Relaxed structures from a DFT study of Zr on Ru's site at the basal ⟨a⟩ edge dislocation in Ru (P63/mmc)

They can include metastable forms and reference structures, such as a clean host or a free molecule. Learned potentials proposed many of the starting structures, and made any amorphous part.

The defect in the dipole's cell (Ru743Zr), relaxed in PBEsol with the first 500 atoms held:
744
Lattice="41.8698 0 0 0.0729 25.5336 2.3305 0 0 9.3219" pbc="T T T"
Ru 9.901 5.577 0.554
Ru 4.471 1.298 0.74
Ru 15.733 1.311 0.733
Ru 7.262 1.406 0.698
Ru 10.095 1.443 0.69
Ru 12.938 1.419 0.696
Ru 4.173 5.471 0.749
Ru 16.022 5.474 0.738
Ru 7.103 5.578 0.681
Ru 13.245 5.621 0.669
Ru 35.215 0.752 0.82
Ru 37.989 0.869 0.803
Ru 40.768 1.008 0.784
Ru 1.676 1.15 0.764
Ru 18.534 1.159 0.763
Ru 29.698 4.915 0.788
Ru 32.416 4.92 0.789
Ru 26.981 4.971 0.786
Ru 35.134 4.976 0.785
Ru 24.264 5.072 0.781
Ru 37.849 5.077 0.781
Ru 21.541 5.201 0.775
Ru 40.57 5.202 0.775
Ru 1.43 5.335 0.768
Ru 18.815 5.339 0.767
Ru 8.628 3.496 1.405
Ru 11.547 3.532 1.365
Ru 0.19 3.17 1.537
Ru 20.036 3.173 1.536
Ru 2.963 3.311 1.514
Ru 17.249 3.324 1.504
Ru 5.788 3.47 1.456
Ru 14.428 3.473 1.461
Ru 31.063 7.032 1.546
Ru 25.691 7.139 1.548
Ru 28.376 7.061 1.546
Ru 33.751 7.065 1.547
Ru 36.436 7.144 1.549
Ru 36.339 11.405 1.531
Ru 38.963 11.541 1.546
Ru 38.817 15.85 1.534
Ru 31.051 2.791 1.58
Ru 33.801 2.825 1.576
Ru 25.554 2.906 1.566
Ru 36.548 2.911 1.566
Ru 22.799 3.031 1.552
Ru 39.3 3.033 1.553
Ru 23.013 7.254 1.551
Ru 39.115 7.257 1.551
Ru 20.35 7.39 1.56
Ru 41.782 7.389 1.557
Ru 2.553 7.53 1.575
Ru 17.712 7.539 1.58
Ru 5.15 7.698 1.622
Ru 15.136 7.723 1.636
Ru 41.578 11.687 1.561
Ru 2.316 11.837 1.58
Ru 17.971 11.848 1.583
Ru 4.92 11.984 1.602
Ru 15.368 11.998 1.605
Ru 7.533 12.089 1.621
Ru 10.146 12.115 1.636
Ru 12.755 12.094 1.623
Ru 41.43 16 1.55
Ru 2.19 16.139 1.56
Ru 4.835 16.262 1.568
Ru 7.493 16.35 1.574
Ru 15.468 16.273 1.569
Ru 10.153 16.38 1.577
Ru 12.812 16.356 1.575
Ru 7.663 7.888 1.708
Ru 12.62 7.874 1.74
Ru 10.159 7.818 1.769
Ru 11.422 5.6 2.842
Ru 8.68 5.588 2.918
Ru 8.665 1.425 3.028
Ru 11.523 1.447 3.008
Ru 14.332 1.374 3.049
Ru 5.598 5.536 3.048
Ru 36.601 0.806 3.144
Ru 39.378 0.937 3.123
Ru 0.287 1.079 3.105
Ru 19.927 1.083 3.104
Ru 3.072 1.224 3.084
Ru 17.135 1.235 3.081
Ru 5.876 1.366 3.051
Ru 28.34 4.937 3.118
Ru 31.057 4.91 3.119
Ru 33.775 4.941 3.117
Ru 25.622 5.018 3.114
Ru 36.492 5.023 3.114
Ru 22.904 5.135 3.109
Ru 39.209 5.138 3.109
Ru 0.062 5.268 3.103
Ru 20.179 5.269 3.102
Ru 2.804 5.402 3.094
Ru 17.424 5.408 3.087
Ru 14.637 5.551 3.055
Ru 33.728 9.185 3.083
Ru 36.386 9.271 3.089
Ru 39.031 9.393 3.096
Ru 20.483 9.535 3.108
Ru 41.662 9.532 3.106
Ru 2.405 9.682 3.123
Ru 17.877 9.694 3.126
Ru 38.906 13.695 3.076
Ru 41.514 13.845 3.095
Ru 2.259 13.991 3.11
Ru 4.883 14.128 3.126
Ru 15.413 14.139 3.127
Ru 7.516 14.218 3.138
Ru 12.781 14.225 3.141
Ru 10.149 14.255 3.145
Ru 38.666 18.003 3.083
Ru 41.309 18.143 3.099
Ru 2.106 18.274 3.105
Ru 4.784 18.389 3.108
Ru 15.529 18.399 3.109
Ru 7.47 18.469 3.11
Ru 10.157 18.503 3.111
Ru 12.845 18.476 3.11
Ru 38.25 22.219 3.148
Ru 41.029 22.362 3.119
Ru 1.918 22.499 3.104
Ru 4.67 22.621 3.091
Ru 15.664 22.633 3.09
Ru 7.418 22.709 3.08
Ru 10.166 22.745 3.076
Ru 12.916 22.717 3.08
Ru 4.992 9.849 3.151
Ru 15.295 9.866 3.158
Ru 7.577 9.971 3.202
Ru 10.145 9.992 3.228
Ru 12.716 9.982 3.209
Ru 10.095 3.496 3.707
Ru 12.965 3.523 3.729
Ru 4.374 3.387 3.818
Ru 15.847 3.402 3.819
Ru 7.219 3.535 3.766
Ru 6.004 24.78 3.836
Ru 14.339 24.794 3.835
Ru 8.776 24.852 3.818
Ru 11.563 24.857 3.816
Ru 29.679 2.797 3.911
Ru 32.426 2.8 3.909
Ru 35.174 2.863 3.902
Ru 24.178 2.965 3.89
Ru 37.924 2.969 3.89
Ru 21.42 3.101 3.875
Ru 40.679 3.101 3.876
Ru 1.574 3.241 3.858
Ru 18.645 3.248 3.851
Ru 29.719 7.038 3.877
Ru 32.407 7.041 3.877
Ru 27.032 7.095 3.877
Ru 35.094 7.098 3.878
Ru 24.351 7.192 3.88
Ru 37.776 7.198 3.88
Ru 21.679 7.32 3.885
Ru 40.451 7.322 3.884
Ru 1.236 7.458 3.894
Ru 19.028 7.463 3.896
Ru 3.858 7.61 3.922
Ru 16.419 7.627 3.931
Ru 37.652 11.47 3.869
Ru 40.271 11.614 3.884
Ru 1.012 11.762 3.901
Ru 3.618 11.914 3.922
Ru 16.671 11.926 3.925
Ru 6.225 12.043 3.942
Ru 14.065 12.057 3.946
Ru 40.121 15.926 3.873
Ru 0.873 16.07 3.886
Ru 3.511 16.205 3.895
Ru 16.792 16.215 3.895
Ru 6.163 16.311 3.901
Ru 14.141 16.321 3.902
Ru 8.823 16.374 3.906
Ru 11.482 16.376 3.906
Ru 39.795 20.197 3.889
Ru 0.649 20.329 3.881
Ru 3.369 20.455 3.876
Ru 16.955 20.466 3.876
Ru 6.086 20.557 3.871
Ru 8.803 20.618 3.868
Ru 11.521 20.618 3.868
Ru 14.239 20.567 3.871
Ru 36.747 24.236 3.919
Ru 39.541 24.381 3.892
Ru 0.451 24.524 3.873
Ru 3.228 24.663 3.855
Ru 17.116 24.674 3.852
Ru 6.408 7.809 3.983
Ru 13.884 7.835 4.021
Ru 8.841 12.116 3.961
Ru 11.449 12.112 3.962
Ru 8.9 7.882 4.086
Ru 11.399 7.853 4.086
Ru 10.269 5.571 5.209
Ru 13.051 5.58 5.301
Ru 40.768 1.008 5.445
Ru 1.677 1.151 5.426
Ru 18.533 1.158 5.423
Ru 4.471 1.296 5.399
Ru 15.732 1.314 5.398
Ru 7.263 1.408 5.362
Ru 10.099 1.441 5.35
Ru 12.938 1.415 5.354
Ru 29.699 4.918 5.45
Ru 32.417 4.917 5.449
Ru 26.981 4.971 5.446
Ru 35.133 4.976 5.447
Ru 24.264 5.072 5.442
Ru 37.85 5.078 5.442
Ru 21.542 5.2 5.436
Ru 40.57 5.203 5.437
Ru 1.424 5.335 5.429
Ru 18.805 5.34 5.428
Ru 4.2 5.466 5.408
Ru 16.055 5.485 5.403
Ru 6.974 5.611 5.356
Ru 35.058 9.222 5.416
Ru 37.711 9.328 5.423
Ru 40.349 9.462 5.431
Ru 1.101 9.605 5.444
Ru 19.177 9.613 5.447
Ru 37.604 13.618 5.395
Ru 40.21 13.77 5.416
Ru 0.951 13.918 5.433
Ru 3.57 14.062 5.449
Ru 39.986 18.074 5.423
Ru 0.77 18.21 5.434
Ru 3.444 18.335 5.437
Ru 6.126 18.435 5.439
Ru 14.188 18.442 5.44
Ru 8.813 18.493 5.441
Ru 11.502 18.498 5.441
Ru 0.54 22.431 5.442
Ru 3.295 22.563 5.428
Ru 17.041 22.574 5.428
Ru 6.044 22.671 5.416
Ru 8.793 22.734 5.408
Ru 11.54 22.739 5.406
Ru 14.29 22.681 5.415
Ru 35.215 0.753 5.481
Ru 37.99 0.869 5.463
Ru 3.703 9.761 5.466
Ru 16.585 9.782 5.469
Ru 6.28 9.925 5.505
Ru 14.003 9.938 5.516
Ru 16.725 14.076 5.45
Ru 6.198 14.183 5.463
Ru 8.833 14.246 5.474
Ru 14.098 14.19 5.466
Ru 11.465 14.251 5.474
Ru 39.644 22.291 5.46
Ru 8.864 9.995 5.552
Ru 11.425 9.997 5.553
Ru 8.654 3.524 6.037
Ru 5.778 3.46 6.131
Ru 11.563 3.492 6.06
Ru 14.411 3.491 6.104
Ru 10.173 24.868 6.145
Ru 31.052 2.791 6.241
Ru 33.8 2.825 6.238
Ru 25.555 2.905 6.227
Ru 36.549 2.911 6.227
Ru 22.8 3.03 6.213
Ru 39.301 3.033 6.214
Ru 0.189 3.17 6.199
Ru 20.034 3.174 6.195
Ru 2.968 3.313 6.171
Ru 17.253 3.323 6.17
Ru 31.063 7.032 6.207
Ru 25.691 7.139 6.209
Ru 28.375 7.061 6.207
Ru 33.75 7.065 6.208
Ru 36.436 7.144 6.209
Ru 23.013 7.254 6.212
Ru 39.115 7.258 6.212
Ru 20.35 7.39 6.219
Ru 41.782 7.389 6.219
Ru 2.556 7.528 6.234
Ru 17.717 7.541 6.242
Ru 36.338 11.404 6.192
Ru 38.963 11.541 6.207
Ru 41.578 11.687 6.222
Ru 2.316 11.837 6.241
Ru 17.971 11.849 6.244
Ru 38.818 15.85 6.194
Ru 41.43 15.999 6.211
Ru 2.19 16.139 6.221
Ru 4.835 16.262 6.229
Ru 7.493 16.349 6.235
Ru 15.468 16.273 6.23
Ru 10.152 16.38 6.238
Ru 12.812 16.356 6.235
Ru 38.414 20.13 6.224
Ru 41.158 20.264 6.215
Ru 2.01 20.394 6.209
Ru 4.727 20.509 6.204
Ru 15.597 20.52 6.204
Ru 7.445 20.594 6.2
Ru 10.162 20.626 6.198
Ru 12.879 20.6 6.2
Ru 38.146 24.308 6.234
Ru 40.931 24.453 6.213
Ru 1.84 24.595 6.194
Ru 18.507 24.604 6.193
Ru 4.617 24.726 6.174
Ru 15.727 24.736 6.174
Ru 7.388 24.823 6.159
Ru 12.949 24.831 6.153
Ru 5.148 7.696 6.282
Ru 15.139 7.734 6.302
Ru 4.92 11.984 6.263
Ru 15.369 11.998 6.266
Ru 7.533 12.088 6.28
Ru 10.145 12.115 6.297
Ru 12.755 12.094 6.286
Ru 10.139 7.82 6.431
Ru 7.669 7.877 6.381
Ru 12.633 7.89 6.387
Ru 8.727 5.606 7.514
Ru 11.46 5.591 7.553
Ru 3.073 1.223 7.745
Ru 17.135 1.237 7.741
Ru 5.872 1.363 7.715
Ru 8.673 1.441 7.674
Ru 11.529 1.432 7.689
Ru 14.325 1.382 7.705
Ru 5.578 5.539 7.727
Ru 14.614 5.551 7.693
Ru 33.728 9.184 7.744
Ru 38.906 13.695 7.737
Ru 38.669 18.001 7.742
Ru 7.418 22.709 7.742
Ru 10.167 22.744 7.737
Ru 12.915 22.716 7.74
Ru 36.601 0.808 7.803
Ru 39.378 0.937 7.785
Ru 0.286 1.079 7.766
Ru 19.926 1.083 7.765
Ru 28.34 4.937 7.779
Ru 31.057 4.91 7.78
Ru 33.775 4.941 7.779
Ru 25.622 5.018 7.775
Ru 36.492 5.023 7.775
Ru 22.904 5.135 7.77
Ru 39.209 5.138 7.77
Ru 0.06 5.268 7.764
Ru 20.178 5.269 7.763
Ru 2.807 5.401 7.752
Ru 17.427 5.41 7.752
Ru 36.386 9.271 7.75
Ru 39.031 9.393 7.757
Ru 20.483 9.535 7.768
Ru 41.662 9.532 7.768
Ru 2.405 9.682 7.783
Ru 17.878 9.694 7.788
Ru 4.992 9.846 7.812
Ru 15.296 9.871 7.82
Ru 41.515 13.844 7.756
Ru 2.259 13.991 7.771
Ru 4.883 14.127 7.786
Ru 15.413 14.14 7.789
Ru 7.516 14.219 7.8
Ru 12.781 14.225 7.801
Ru 10.149 14.255 7.806
Ru 41.309 18.143 7.761
Ru 2.105 18.275 7.767
Ru 4.785 18.389 7.769
Ru 15.53 18.399 7.77
Ru 7.469 18.47 7.771
Ru 10.158 18.503 7.772
Ru 12.845 18.476 7.771
Ru 38.255 22.221 7.804
Ru 41.028 22.362 7.781
Ru 1.919 22.499 7.765
Ru 4.671 22.622 7.751
Ru 15.664 22.633 7.752
Ru 7.572 9.978 7.861
Ru 10.147 9.992 7.889
Ru 12.711 9.979 7.872
Ru 7.233 3.523 8.403
Ru 10.09 3.501 8.373
Ru 12.978 3.547 8.415
Ru 21.419 3.101 8.536
Ru 40.678 3.101 8.538
Ru 1.576 3.241 8.517
Ru 18.647 3.249 8.515
Ru 4.365 3.387 8.488
Ru 15.836 3.402 8.469
Ru 29.719 7.039 8.538
Ru 32.407 7.04 8.538
Ru 27.032 7.094 8.539
Ru 35.094 7.1 8.539
Ru 24.351 7.193 8.541
Ru 37.776 7.197 8.541
Ru 21.679 7.32 8.545
Ru 40.451 7.322 8.545
Ru 37.652 11.469 8.53
Ru 40.271 11.614 8.545
Ru 40.12 15.926 8.534
Ru 0.873 16.071 8.547
Ru 39.789 20.197 8.549
Ru 0.649 20.33 8.542
Ru 3.37 20.455 8.537
Ru 16.956 20.466 8.537
Ru 6.086 20.557 8.532
Ru 8.803 20.615 8.529
Ru 11.521 20.622 8.529
Ru 14.238 20.566 8.532
Ru 0.45 24.524 8.534
Ru 3.229 24.663 8.515
Ru 17.116 24.675 8.513
Ru 6.003 24.781 8.498
Ru 8.778 24.85 8.479
Ru 14.338 24.793 8.495
Ru 11.565 24.858 8.479
Ru 29.678 2.797 8.571
Ru 32.425 2.8 8.572
Ru 35.175 2.863 8.563
Ru 24.178 2.964 8.551
Ru 37.923 2.969 8.551
Ru 1.237 7.458 8.554
Ru 19.03 7.463 8.559
Ru 3.858 7.607 8.583
Ru 16.42 7.631 8.595
Ru 1.012 11.762 8.562
Ru 3.618 11.912 8.583
Ru 16.671 11.928 8.587
Ru 6.224 12.047 8.604
Ru 8.841 12.112 8.62
Ru 11.449 12.118 8.625
Ru 14.064 12.053 8.607
Ru 3.511 16.204 8.556
Ru 16.792 16.216 8.557
Ru 6.163 16.312 8.562
Ru 14.141 16.32 8.564
Ru 8.823 16.373 8.567
Ru 11.483 16.377 8.567
Ru 36.747 24.234 8.578
Ru 39.541 24.382 8.554
Ru 6.411 7.811 8.66
Ru 13.888 7.837 8.66
Ru 8.905 7.877 8.739
Ru 11.405 7.865 8.753
Ru 35.058 9.221 10.077
Ru 37.71 9.328 10.084
Ru 40.349 9.461 10.092
Ru 1.102 9.605 10.105
Ru 19.177 9.613 10.107
Ru 3.701 9.763 10.126
Ru 16.581 9.779 10.133
Ru 37.604 13.62 10.057
Ru 40.21 13.77 10.077
Ru 0.951 13.918 10.094
Ru 3.57 14.063 10.11
Ru 16.725 14.075 10.112
Ru 6.198 14.181 10.124
Ru 8.833 14.248 10.134
Ru 11.465 14.249 10.136
Ru 14.098 14.192 10.126
Ru 39.985 18.074 10.086
Ru 0.77 18.21 10.094
Ru 3.444 18.335 10.098
Ru 6.126 18.434 10.101
Ru 14.188 18.444 10.101
Ru 8.813 18.495 10.102
Ru 11.502 18.497 10.102
Ru 39.642 22.291 10.123
Ru 0.54 22.431 10.102
Ru 3.295 22.563 10.089
Ru 17.041 22.575 10.089
Ru 6.044 22.671 10.077
Ru 8.793 22.735 10.068
Ru 11.541 22.739 10.069
Ru 14.289 22.68 10.076
Ru 6.283 9.923 10.167
Ru 14.004 9.938 10.177
Ru 8.863 10.001 10.21
Ru 11.424 9.991 10.218
Ru 4.617 24.724 10.837
Ru 15.725 24.739 10.833
Ru 7.392 24.823 10.816
Ru 12.953 24.833 10.817
Ru 10.167 24.869 10.807
Ru 38.411 20.131 10.888
Ru 41.159 20.264 10.876
Ru 2.01 20.394 10.87
Ru 4.728 20.509 10.865
Ru 15.597 20.52 10.865
Ru 7.445 20.593 10.861
Ru 10.162 20.626 10.859
Ru 12.88 20.6 10.861
Ru 38.145 24.309 10.896
Ru 40.932 24.453 10.874
Ru 1.84 24.595 10.855
Ru 18.506 24.604 10.854
Ru 26.881 0.748 0.825
Ru 29.657 0.685 0.84
Ru 32.445 0.685 0.838
Ru 24.1 0.87 0.807
Ru 21.318 1.01 0.785
Ru 31.077 15.538 1.423
Ru 28.44 11.303 1.513
Ru 31.074 11.277 1.509
Ru 33.707 11.314 1.517
Ru 25.807 11.394 1.527
Ru 23.183 11.529 1.545
Ru 28.511 15.512 1.457
Ru 25.919 15.643 1.51
Ru 33.649 15.559 1.454
Ru 36.231 15.683 1.504
Ru 23.332 15.824 1.533
Ru 28.304 2.822 1.577
Ru 20.574 11.688 1.563
Ru 20.731 16.001 1.552
Ru 18.11 16.149 1.562
Ru 33.56 17.645 2.949
Ru 31.056 17.709 2.872
Ru 28.464 13.426 3.034
Ru 31.077 13.413 3.017
Ru 33.688 13.444 3.034
Ru 28.595 17.642 2.976
Ru 36.07 17.834 3.029
Ru 25.493 0.803 3.147
Ru 22.71 0.937 3.126
Ru 28.409 9.177 3.081
Ru 31.069 9.153 3.079
Ru 25.753 9.258 3.087
Ru 23.108 9.385 3.095
Ru 25.851 13.517 3.057
Ru 36.302 13.548 3.054
Ru 23.247 13.684 3.074
Ru 20.644 13.845 3.094
Ru 18.033 14 3.112
Ru 26.047 17.805 3.085
Ru 23.495 17.991 3.08
Ru 20.863 18.147 3.103
Ru 18.205 18.285 3.107
Ru 21.185 22.365 3.125
Ru 18.418 22.508 3.106
Ru 28.266 0.71 3.163
Ru 31.054 0.671 3.17
Ru 33.829 0.713 3.161
Ru 32.596 22.039 3.247
Ru 26.813 22.107 3.229
Ru 35.432 22.063 3.199
Ru 23.961 22.222 3.158
Ru 29.677 22 3.291
Ru 27.122 11.347 3.849
Ru 29.758 11.28 3.843
Ru 32.389 11.285 3.843
Ru 29.802 15.526 3.761
Ru 32.357 15.532 3.764
Ru 27.215 15.597 3.786
Ru 34.94 15.608 3.81
Ru 24.633 15.748 3.845
Ru 26.929 2.862 3.903
Ru 35.024 11.351 3.854
Ru 24.492 11.454 3.868
Ru 21.878 11.609 3.884
Ru 19.272 11.768 3.903
Ru 37.521 15.768 3.852
Ru 22.039 15.921 3.876
Ru 19.424 16.076 3.888
Ru 25.201 20.083 3.932
Ru 37.043 20.059 3.909
Ru 22.404 20.199 3.898
Ru 19.677 20.339 3.886
Ru 25.478 24.235 3.931
Ru 22.682 24.382 3.899
Ru 19.898 24.529 3.874
Ru 27.963 19.919 3.99
Ru 34.117 19.957 3.979
Ru 28.295 24.127 3.965
Ru 31.128 24.097 3.962
Ru 33.961 24.13 3.958
Ru 31.326 19.954 4.089
Ru 29.826 17.665 5.223
Ru 32.327 17.653 5.235
Ru 27.325 17.688 5.305
Ru 34.816 17.718 5.317
Ru 21.318 1.009 5.446
Ru 27.08 9.214 5.413
Ru 29.739 9.158 5.411
Ru 32.399 9.16 5.411
Ru 24.429 9.32 5.421
Ru 21.793 9.457 5.431
Ru 29.775 13.413 5.352
Ru 32.382 13.421 5.356
Ru 27.157 13.479 5.368
Ru 34.999 13.485 5.374
Ru 24.543 13.601 5.391
Ru 21.945 13.766 5.416
Ru 19.339 13.924 5.434
Ru 24.79 17.905 5.375
Ru 37.366 17.923 5.396
Ru 22.18 18.074 5.426
Ru 19.538 18.218 5.437
Ru 16.868 18.346 5.439
Ru 19.8 22.438 5.446
Ru 26.881 0.748 5.483
Ru 29.659 0.682 5.499
Ru 32.445 0.688 5.499
Ru 24.101 0.869 5.465
Ru 25.381 22.141 5.522
Ru 36.853 22.144 5.492
Ru 22.572 22.288 5.47
Ru 28.247 21.999 5.568
Ru 31.146 22.039 5.587
Ru 33.992 22.017 5.572
Ru 28.51 15.546 6.101
Ru 31.079 15.538 6.089
Ru 25.919 15.641 6.148
Ru 33.652 15.554 6.114
Ru 28.304 2.823 6.238
Ru 28.441 11.306 6.173
Ru 31.074 11.279 6.172
Ru 33.706 11.314 6.179
Ru 25.807 11.39 6.187
Ru 23.185 11.531 6.206
Ru 20.574 11.689 6.224
Ru 36.232 15.685 6.166
Ru 23.336 15.839 6.195
Ru 20.733 16.002 6.213
Ru 18.109 16.149 6.223
Ru 23.791 20.126 6.244
Ru 21.041 20.27 6.221
Ru 18.315 20.404 6.211
Ru 24.082 24.303 6.243
Ru 21.291 24.455 6.217
Ru 26.62 19.989 6.302
Ru 35.636 19.994 6.252
Ru 29.703 24.111 6.284
Ru 32.55 24.1 6.301
Ru 26.894 24.161 6.275
Ru 35.349 24.171 6.266
Ru 32.522 19.937 6.434
Ru 29.79 19.952 6.427
Ru 28.609 17.681 7.5
Ru 31.087 17.713 7.543
Ru 33.559 17.657 7.588
Ru 26.055 17.764 7.627
Ru 28.41 9.177 7.743
Ru 31.068 9.155 7.74
Ru 25.752 9.261 7.749
Ru 28.472 13.425 7.689
Ru 31.074 13.426 7.682
Ru 33.689 13.445 7.697
Ru 25.85 13.527 7.712
Ru 36.302 13.548 7.715
Ru 23.248 13.688 7.734
Ru 36.076 17.835 7.696
Ru 23.498 17.993 7.747
Ru 28.271 0.705 7.825
Ru 31.048 0.676 7.835
Ru 33.832 0.713 7.82
Ru 25.49 0.805 7.806
Ru 22.709 0.937 7.786
Ru 23.109 9.386 7.757
Ru 20.644 13.846 7.756
Ru 18.033 14.001 7.773
Ru 20.866 18.148 7.761
Ru 18.207 18.284 7.769
Ru 35.444 22.073 7.848
Ru 23.977 22.214 7.819
Ru 21.183 22.363 7.788
Ru 18.42 22.508 7.767
Ru 32.572 22.015 7.935
Ru 26.789 22.062 7.874
Ru 29.722 22.075 7.91
Ru 32.359 15.537 8.425
Ru 29.778 15.562 8.419
Ru 27.123 11.345 8.51
Ru 29.756 11.293 8.5
Ru 32.389 11.288 8.503
Ru 35.023 11.35 8.515
Ru 24.495 11.465 8.526
Ru 21.879 11.609 8.545
Ru 27.219 15.577 8.453
Ru 34.94 15.607 8.471
Ru 24.64 15.75 8.514
Ru 37.52 15.771 8.512
Ru 22.041 15.92 8.533
Ru 19.425 16.076 8.549
Ru 19.677 20.338 8.547
Ru 19.898 24.53 8.535
Ru 26.93 2.858 8.563
Ru 19.272 11.768 8.564
Ru 34.24 19.924 8.622
Ru 25.185 20.036 8.594
Ru 28.278 20.066 8.595
Ru 37.024 20.066 8.57
Ru 22.421 20.199 8.558
Ru 28.288 24.128 8.619
Ru 31.139 24.106 8.634
Ru 33.957 24.126 8.615
Ru 25.483 24.238 8.582
Ru 22.685 24.38 8.557
Ru 31.003 19.971 8.76
Ru 32.339 17.648 9.894
Ru 29.884 17.684 9.861
Zr 27.351 17.913 9.941
Ru 29.777 13.407 10.009
Ru 32.383 13.417 10.015
Ru 27.155 13.491 10.03
Ru 34.998 13.489 10.036
Ru 34.817 17.721 9.994
Ru 27.08 9.228 10.074
Ru 29.739 9.158 10.07
Ru 32.398 9.16 10.072
Ru 24.428 9.318 10.081
Ru 21.792 9.458 10.092
Ru 24.545 13.596 10.052
Ru 21.942 13.763 10.074
Ru 19.339 13.924 10.095
Ru 24.754 17.88 10.061
Ru 37.371 17.921 10.055
Ru 22.184 18.075 10.087
Ru 19.541 18.217 10.097
Ru 16.866 18.346 10.1
Ru 25.345 22.163 10.148
Ru 22.571 22.292 10.132
Ru 19.798 22.438 10.106
Ru 28.259 22.038 10.248
Ru 34 21.999 10.211
Ru 36.846 22.145 10.16
Ru 31.123 22.039 10.274
Ru 35.619 19.997 10.926
Ru 23.797 20.136 10.9
Ru 21.035 20.268 10.882
Ru 18.315 20.404 10.871
Ru 26.883 24.174 10.931
Ru 35.345 24.168 10.927
Ru 24.074 24.313 10.903
Ru 21.29 24.456 10.877
Ru 26.551 20.104 11.005
Ru 29.702 24.096 10.972
Ru 32.554 24.111 10.95
Ru 29.729 19.937 11.107
Ru 32.537 19.947 11.058
